Relaxed crystal structures

Zn3Al4Cr2O12 (C2/m), relaxed in r2SCAN+U:
{"group": "C2/m", "cell": {"a": 19.147, "b": 5.739, "c": 8.178, "beta": 114.7}, "sites": [["Zn", "4i", 0.0836, 0, 0.7117], ["Zn", "4i", 0.2488, 0, 0.6237], ["Zn", "4i", 0.4167, 0, 0.0422], ["Al", "4e", 0.25, 0.25, 0], ["Al", "4i", 0.1669, 0, 0.1654], ["Al", "8j", 0.0846, 0.2493, 0.3321], ["Cr", "2a", 0, 0, 0], ["Cr", "2d", 0, 0.5, 0.5], ["Cr", "4i", 0.3328, 0, 0.3338], ["O", "4i", 0.0114, 0, 0.2527], ["O", "4i", 0.1584, 0, 0.3916], ["O", "4i", 0.176, 0, 0.9396], ["O", "4i", 0.3226, 0, 0.0816], ["O", "4i", 0.3434, 0, 0.5864], ["O", "4i", 0.4891, 0, 0.7328], ["O", "8j", 0.0838, 0.2668, 0.5636], ["O", "8j", 0.0865, 0.2248, 0.1015], ["O", "8j", 0.247, 0.2262, 0.2296]]}

Cr2WO6 (P42/mnm), relaxed in r2SCAN+U:
{"group": "P4_2/mnm", "cell": {"a": 4.587, "c": 8.892}, "sites": [["Cr", "4e", 0, 0, 0.3351], ["W", "2a", 0, 0, 0], ["O", "4f", 0.299, 0.299, 0], ["O", "8j", 0.3048, 0.3048, 0.3396]]}

TbCrO4 (I41/a), relaxed in r2SCAN+U:
{"group": "I4_1/a", "origin": 2, "cell": {"a": 5.014, "c": 11.286}, "sites": [["Tb", "4a", 0, 0.25, 0.125], ["Cr", "4b", 0, 0.25, 0.625], ["O", "16f", 0.1412, 0.0065, 0.2977]]}

PbCrO(BO3) (Pnma), relaxed in r2SCAN+U:
{"group": "Pnma", "cell": {"a": 7.079, "b": 5.974, "c": 8.087}, "sites": [["Pb", "4c", 0.0698, 0.25, 0.3654], ["Cr", "4a", 0, 0, 0], ["B", "4c", 0.276, 0.25, 0.7652], ["O", "4c", 0.1688, 0.25, 0.9084], ["O", "4c", 0.3973, 0.25, 0.3772], ["O", "8d", 0.1695, 0.5501, 0.195]]}

NaCr3O8 (C2/m), relaxed in r2SCAN+U:
{"group": "C2/m", "cell": {"a": 8.458, "b": 5.468, "c": 6.801, "beta": 89.5}, "sites": [["Na", "2a", 0, 0, 0], ["Cr", "2c", 0, 0, 0.5], ["Cr", "4i", 0.3608, 0, 0.274], ["O", "4i", 0.2263, 0, 0.4481], ["O", "4i", 0.2811, 0, 0.0637], ["O", "8j", 0.0274, 0.2478, 0.7061]]}

GdCr3(BO3)4 (R32), relaxed in r2SCAN+U:
{"group": "R32", "cell": {"a": 9.497, "c": 7.505}, "sites": [["Gd", "3a", 0, 0, 0], ["Cr", "9d", 0.4448, 0, 0], ["B", "3b", 0, 0, 0.5], ["B", "9e", 0.5567, 0, 0.5], ["O", "9e", 0.145, 0, 0.5], ["O", "9e", 0.4112, 0, 0.5], ["O", "18f", 0.0289, 0.8139, 0.1832]]}

GdCr3(BO3)4 (R32), relaxed in r2SCAN:
{"group": "R32", "cell": {"a": 9.491, "c": 7.494}, "sites": [["Gd", "3a", 0, 0, 0], ["Cr", "9d", 0.4446, 0, 0], ["B", "3b", 0, 0, 0.5], ["B", "9e", 0.5569, 0, 0.5], ["O", "9e", 0.1452, 0, 0.5], ["O", "9e", 0.4113, 0, 0.5], ["O", "18f", 0.0292, 0.8139, 0.1834]]}

LiCrSi2O6 (C2/c), relaxed in r2SCAN+U:
{"group": "C2/c", "cell": {"a": 9.579, "b": 8.604, "c": 5.282, "beta": 110.29}, "sites": [["Li", "4e", 0, 0.242, 0.25], ["Cr", "4e", 0, 0.5914, 0.25], ["Si", "8f", 0.2008, 0.0916, 0.7365], ["O", "8f", 0.1161, 0.4143, 0.1477], ["O", "8f", 0.1305, 0.2614, 0.6694], ["O", "8f", 0.1425, -0.0022, 0.4515]]}

SrCrO(BO3) (Pnma), relaxed in r2SCAN+U:
{"group": "Pnma", "cell": {"a": 6.151, "b": 5.991, "c": 8.788}, "sites": [["Sr", "4c", -0.0184, 0.25, 0.3513], ["Cr", "4a", 0, 0, 0], ["B", "4c", 0.2792, 0.25, 0.7586], ["O", "4c", 0.2098, 0.25, 0.913], ["O", "4c", 0.3627, 0.25, 0.4058], ["O", "8d", 0.1849, 0.5492, 0.188]]}
